Relaxed surfaces of La8P4S3 (R-3m)

Miller indices refer to the conventional cell with roughly a = 8.4 Å, c = 20.6 Å. A slab's termination, or an adsorbate's site, needn't be the most stable one. Unless it was free, the lattice is the bulk crystal's, which may come from another functional.

A (01-12) slab (16 La, 8 P and 6 S atoms), relaxed in r2SCAN+rVV10 with the first 15 atoms held:
30
Lattice="8.409 0 0 0 8.426 0 0 0 24.6211" pbc="T T F"
S 4.188 0 10.832
P 8.392 0 10.832
La 2.048 2.092 10.816
La 6.327 2.092 10.849
P 8.392 4.213 10.832
La 2.048 6.334 10.816
La 6.327 6.334 10.849
La 4.209 0 13.83
La 8.36 0 13.772
S 2.077 2.106 13.808
P 6.281 2.106 13.808
La 4.202 4.213 13.845
La 8.353 4.213 13.787
S 2.077 6.319 13.808
P 6.281 6.319 13.808
P 2.12 2.111 7.816
S 6.279 2.111 7.806
P 2.12 6.315 7.816
S 6.279 6.315 7.806
La 4.155 4.213 7.918
La 0.029 0 7.971
La 4.16 0 7.994
La 0.025 4.213 7.988
La 2.131 2.131 16.661
La 6.215 2.131 16.664
La 2.131 6.295 16.661
La 6.215 6.295 16.664
P 4.155 4.213 16.754
P 4.153 0 16.85
S 8.392 4.213 16.853

A (12-35) slab (40 La, 20 P and 15 S atoms), relaxed in r2SCAN+rVV10 with the first 26 atoms held:
75
Lattice="8.409 0 0 -4.1875 21.8897 0 0 0 27.0872" pbc="T T F"
S 2.145 10.127 11.809
P 6.349 10.127 11.809
P 0.051 21.072 11.809
S 4.255 21.072 11.809
La 4.27 8.09 12.347
La 0.012 8.106 12.402
La -2.014 19.054 12.362
La 2.116 19.063 12.394
S 2.145 6.073 12.955
P 6.349 6.073 12.955
P 0.051 17.018 12.955
La 4.277 4.04 13.507
La -2.014 14.973 13.515
La 2.116 14.982 13.547
La 0.019 4.056 13.562
S 2.145 2.019 14.1
P 6.349 2.019 14.1
P 0.051 12.964 14.1
S 4.255 12.964 14.1
La 0.083 21.872 14.638
La -2.014 10.946 14.653
La 2.116 10.955 14.685
La -4.175 21.887 14.693
P 0.051 8.91 15.246
S -2.043 19.854 15.246
P 2.162 19.854 15.246
La 4.234 2.055 7.968
P 2.21 0.32 8.41
S 6.256 0.264 8.413
P 4.188 11.006 8.483
La 2.225 9.213 9.081
La 6.221 9.236 9.065
La 0.015 20.176 9.09
La 4.299 20.312 9.054
S 0.034 7.188 9.428
P -2.117 18.208 9.489
S 2.199 18.208 9.477
P 4.213 7.195 9.566
La 4.287 16.212 10.107
La 2.142 5.296 10.237
La 6.325 5.302 10.225
La 0.013 16.249 10.222
P 4.233 3.231 10.533
P -2.053 14.242 10.644
S 2.141 14.24 10.653
La 4.278 12.176 11.074
La 2.174 1.185 11.237
La 6.308 1.187 11.259
La 0.018 12.236 11.302
La 2.146 6.845 15.833
La 6.359 6.834 15.8
La 0.086 17.802 15.792
La 4.237 17.803 15.765
P 0.051 4.826 16.446
S 4.247 4.776 16.391
S -2.051 15.784 16.376
P 2.174 15.772 16.396
La 2.118 2.788 16.829
La 6.384 2.78 16.839
La 0.083 13.721 16.918
La 4.24 13.717 16.927
P 0.071 0.823 17.613
S -2.108 11.718 17.561
P 2.216 11.734 17.578
La 0.073 9.775 17.951
La -2.094 20.629 17.973
La 2.228 20.629 17.982
La 4.2 9.654 18.095
S 6.437 7.79 18.649
P 4.282 18.654 18.592
P 2.055 7.748 18.666
S 0.064 18.689 18.71
La 0.046 5.983 19.049
La -2.05 16.742 19.011
La 2.193 16.708 19.039

A (10-11) slab (16 La, 8 P and 6 S atoms), relaxed in r2SCAN+rVV10 with the first 11 atoms held:
30
Lattice="8.409 0 0 -4.1875 7.2922 0 0 0 29.3807" pbc="T T F"
P 4.204 0 12.976
P -2.094 3.646 12.976
S 2.111 3.646 12.976
La 4.243 2.412 14.683
La -0.015 2.459 14.717
La -2.048 6.054 14.697
La 2.082 6.081 14.717
S 2.111 1.212 16.415
P 6.315 1.212 16.415
P 0.017 4.858 16.415
S 4.221 4.858 16.415
La -2.028 3.695 7.996
La 2.061 3.675 8.038
La 0.008 7.211 7.996
P 4.22 2.425 9.506
S 0.011 2.463 9.539
P -2.076 6.07 9.486
S 2.091 6.056 9.539
La 2.15 1.211 11.207
La 6.274 1.236 11.226
La 4.242 4.824 11.207
La -0.015 4.877 11.325
La -2.029 3.652 18.067
La 2.057 3.677 18.077
La 0.045 7.233 18.067
La 8.366 0.025 18.304
P 0.022 2.55 19.828
S -1.981 6.015 19.801
P 2.021 6.003 19.828
La 0.036 4.847 21.25

A (01-15) slab (24 La, 12 P and 9 S atoms), relaxed in r2SCAN+rVV10 with the first 22 atoms held:
45
Lattice="8.426 0 0 4.213 13.9627 0 0 0 27.2579" pbc="T T F"
La 6.305 8.18 11.342
La 10.547 8.18 11.342
La 4.213 1.243 11.405
La 8.426 1.231 11.415
P 2.106 3.127 12.269
P 6.319 3.127 12.269
S 4.213 10.108 12.269
La 4.213 5.023 13.122
La 8.426 5.01 13.133
La 6.305 12.037 13.196
La 10.547 12.037 13.196
S 2.106 6.93 14.061
S 6.319 6.93 14.061
P 4.213 13.911 14.061
P 8.426 13.911 14.061
La 2.092 1.824 14.926
La 6.334 1.824 14.926
La 4.213 8.85 14.989
La 8.426 8.837 15
S 8.426 3.752 15.853
P 6.319 10.733 15.853
P 10.532 10.733 15.853
La 4.213 7.696 7.997
La 8.426 7.701 8.013
P 6.315 9.537 8.665
P 10.537 9.537 8.665
La 2.11 4.507 9.679
La 6.316 4.507 9.679
La 4.213 11.332 9.718
La 8.426 11.339 9.693
S 6.329 13.3 10.43
S 10.522 13.3 10.43
P 4.213 6.312 10.508
P 8.426 6.303 10.48
La 2.094 5.664 16.633
La 6.332 5.664 16.633
La 4.213 12.795 16.745
La 8.426 12.726 16.937
S 2.094 0.535 17.416
S 6.332 0.535 17.416
P 8.426 7.442 17.54
P 4.213 7.429 17.667
La 6.408 9.337 18.371
La 10.444 9.337 18.371
S 8.426 10.994 19.298

A (0001) slab (16 La, 8 P and 6 S atoms), relaxed in r2SCAN+rVV10 with the first 15 atoms held:
30
Lattice="8.426 0 0 -4.213 7.2971 0 0 0 27.6064" pbc="T T F"
P 0 2.432 11.249
P 4.213 2.432 11.249
P -2.106 6.081 11.249
P 2.106 6.081 11.249
La 0 0 12.927
La 4.213 0.016 12.924
La 2.121 3.64 12.924
La 6.305 3.64 12.924
S 2.106 1.216 14.679
S 6.319 1.216 14.679
S 4.213 4.865 14.679
La 0 2.416 16.434
La 4.213 2.432 16.431
La -2.121 6.089 16.434
La 2.121 6.089 16.434
S 4.213 0.035 8.056
S 2.137 3.631 8.056
S 6.289 3.631 8.056
La 0 4.865 9.36
La 2.189 1.264 9.453
La 6.237 1.264 9.453
La 4.213 4.769 9.453
P 0 0 18.082
P 4.213 0.004 18.127
P 2.11 3.647 18.127
P 6.316 3.647 18.127
La 2.098 1.211 19.683
La 6.328 1.211 19.683
La 0 4.865 19.663
La 4.213 4.875 19.683

A (01-15) slab (24 La, 12 P and 9 S atoms), relaxed in r2SCAN+rVV10 with the first 23 atoms held:
45
Lattice="8.426 0 0 4.213 13.9627 0 0 0 27.259" pbc="T T F"
P 4.213 3.803 11.405
P 8.426 3.803 11.405
S 6.319 10.785 11.405
S 10.532 10.785 11.405
La 2.121 5.678 12.27
La 6.305 5.678 12.27
La 4.213 12.692 12.344
La 8.426 12.704 12.333
P 2.106 0.625 13.197
P 6.319 0.625 13.197
S 4.213 7.607 13.197
La 4.213 2.521 14.05
La 8.426 2.509 14.061
La 6.305 9.535 14.124
La 10.547 9.535 14.124
S 2.106 4.429 14.989
S 6.319 4.429 14.989
P 4.213 11.41 14.989
P 8.426 11.41 14.989
La 4.213 6.348 15.917
La 8.426 6.336 15.928
La 6.305 13.285 15.854
La 10.547 13.285 15.854
S 6.333 3.467 7.987
La 4.324 5.21 8.855
La 8.344 5.18 8.897
P 6.331 7.083 9.644
P 10.532 7.071 9.592
S 4.146 0.121 9.802
La 6.204 1.939 10.429
La 2.189 1.884 10.613
La 8.449 8.908 10.554
La 4.203 8.849 10.664
S 8.389 1.261 16.808
P 6.322 8.237 16.787
P 10.535 8.234 16.815
La 2.058 3.218 17.57
La 6.346 3.235 17.56
La 4.297 10.137 17.641
La 8.357 10.132 17.62
S 6.343 11.905 18.381
P 8.42 5.02 18.527
P 4.204 4.974 18.599
La 6.284 6.83 19.272
La 2.125 6.857 19.283

A (01-18) slab (40 La, 20 P and 15 S atoms), relaxed in r2SCAN+rVV10 with the first 37 atoms held:
75
Lattice="8.426 0 0 0 20.6324 0 0 0 30.1603" pbc="T T F"
La 0 1.67 12.602
La 4.213 1.684 12.594
S 4.213 6.841 12.637
P 0 17.157 12.637
P 4.213 17.157 12.637
La 0 12.011 12.672
La 4.213 11.997 12.68
S 2.106 3.399 13.85
S 6.319 3.399 13.85
P 2.106 13.716 13.85
P 6.319 13.716 13.85
La 2.092 18.853 13.815
La 6.334 18.853 13.815
La 2.121 8.579 13.885
La 6.305 8.579 13.885
La 0 15.435 15.02
La 4.213 15.421 15.028
La 0 5.115 15.106
La 4.213 5.129 15.097
P 0 10.275 15.063
P 4.213 10.275 15.063
S 0 20.591 15.063
La 2.121 11.971 16.241
La 6.305 11.971 16.241
La 2.092 1.696 16.311
La 6.334 1.696 16.311
P 2.106 6.834 16.276
P 6.319 6.834 16.276
S 2.106 17.15 16.276
S 6.319 17.15 16.276
La 4.213 8.553 17.445
P 0 3.393 17.489
P 4.213 3.393 17.489
La 0 8.538 17.454
S 4.213 13.709 17.489
La 0 18.879 17.523
La 4.213 18.865 17.532
La 0 5.218 8.04
La 4.213 5.208 8.028
P 2.109 6.895 9.014
P 6.317 6.895 9.014
La 2.108 1.763 9.118
La 6.318 1.763 9.118
P 0 3.397 10.223
P 4.213 3.402 10.251
La 0 8.481 10.338
La 4.213 8.485 10.326
La 0 18.919 10.335
La 4.213 18.922 10.362
La 2.124 5.085 11.42
La 6.302 5.085 11.42
S 2.1 10.3 11.394
S 6.326 10.3 11.394
P 2.104 20.593 11.398
P 6.322 20.593 11.398
La 2.114 15.506 11.539
La 6.312 15.506 11.539
S 2.139 10.192 18.35
S 6.287 10.192 18.35
La 2.12 15.439 18.585
La 6.306 15.439 18.585
P 2.1 20.54 18.733
P 6.326 20.54 18.733
La 2.018 5.068 18.798
La 6.408 5.068 18.798
S 0 6.73 19.638
P 4.213 17.025 19.782
P 0 16.995 19.904
La 0 1.756 19.965
La 4.213 1.661 20.121
S 2.094 3.281 20.921
S 6.332 3.281 20.921
La 2.2 18.71 20.963
La 6.226 18.71 20.963
S 4.213 20.188 22.146

A (01-18) slab (40 La, 20 P and 15 S atoms), relaxed in r2SCAN+rVV10 with the first 38 atoms held:
75
Lattice="8.426 0 0 0 20.6324 0 0 0 30.195" pbc="T T F"
La 2.121 5.13 12.637
La 6.305 5.13 12.637
S 2.106 10.309 12.672
S 6.319 10.309 12.672
La 2.092 15.488 12.707
La 6.334 15.488 12.707
P 2.106 20.625 12.672
P 6.319 20.625 12.672
La 0 1.698 13.85
La 4.213 1.712 13.841
S 4.213 6.868 13.885
La 0 12.039 13.919
La 4.213 12.024 13.928
P 0 17.184 13.885
P 4.213 17.184 13.885
S 2.106 3.427 15.097
S 6.319 3.427 15.097
La 2.121 8.606 15.133
La 6.305 8.606 15.133
P 2.106 13.743 15.097
P 6.319 13.743 15.097
La 2.092 18.881 15.062
La 6.334 18.881 15.062
La 4.213 5.156 16.345
P 0 10.302 16.31
P 4.213 10.302 16.31
La 4.213 15.448 16.276
La 0 15.462 16.267
S 0 20.619 16.31
La 0 5.142 16.354
P 2.106 6.861 17.523
P 6.319 6.861 17.523
La 2.121 11.998 17.488
La 6.305 11.998 17.488
S 2.106 17.178 17.523
S 6.319 17.178 17.523
La 2.092 1.724 17.558
La 6.334 1.724 17.558
S 6.334 3.72 8.028
S 4.175 0.118 9.222
La 4.321 5.28 9.189
La 8.345 5.26 9.201
La 6.213 1.804 10.178
P 2.105 6.979 10.239
La 2.197 1.715 10.323
P 6.331 6.975 10.297
S 2.087 17.273 10.494
P 0.003 3.444 11.411
La 4.13 18.966 11.424
P 4.206 3.457 11.47
La 0.021 8.598 11.527
La 0.096 18.884 11.546
La 4.204 8.536 11.602
S 8.358 13.883 11.734
P 8.413 3.418 18.732
La 4.289 8.602 18.672
La 8.364 8.595 18.659
La 4.215 18.938 18.716
La 8.42 18.927 18.73
P 4.221 3.425 18.761
S 4.174 13.746 18.76
S 6.34 10.189 19.735
La 6.311 5.104 19.811
La 2.134 15.566 19.849
La 2.105 5.054 19.922
La 6.268 15.547 19.856
P 2.103 20.627 19.938
P 6.319 20.622 19.965
La 0.066 1.697 21.132
La 4.143 1.688 21.113
P 8.415 17.108 21.147
P 4.206 17.174 21.067
La 2.077 18.804 22.137
S 2.117 3.343 22.163
La 6.329 18.826 22.154
